Relaxed structures: Rb2HfBr6

In Rb2HfBr6, a fraction x of the Rb atoms was replaced by Cs. Every composition used one cell of 9 atoms with 2 of these sites, and the atoms and the lattice relaxed.

Cs2HfBr6 (Fm-3m), relaxed in PBEsol (our DFT code):
{"group": "Fm-3m", "cell": {"a": 10.785}, "sites": [["Br", "24e", 0, 0, 0.2413], ["Cs", "8c", 0.25, 0.25, 0.25], ["Hf", "4a", 0, 0, 0]]}

Cs2HfBr6 (Fm-3m), relaxed in TM (VASP):
{"group": "Fm-3m", "cell": {"a": 10.732}, "sites": [["Br", "24e", 0, 0, 0.2428], ["Cs", "8c", 0.25, 0.25, 0.25], ["Hf", "4a", 0, 0, 0]]}
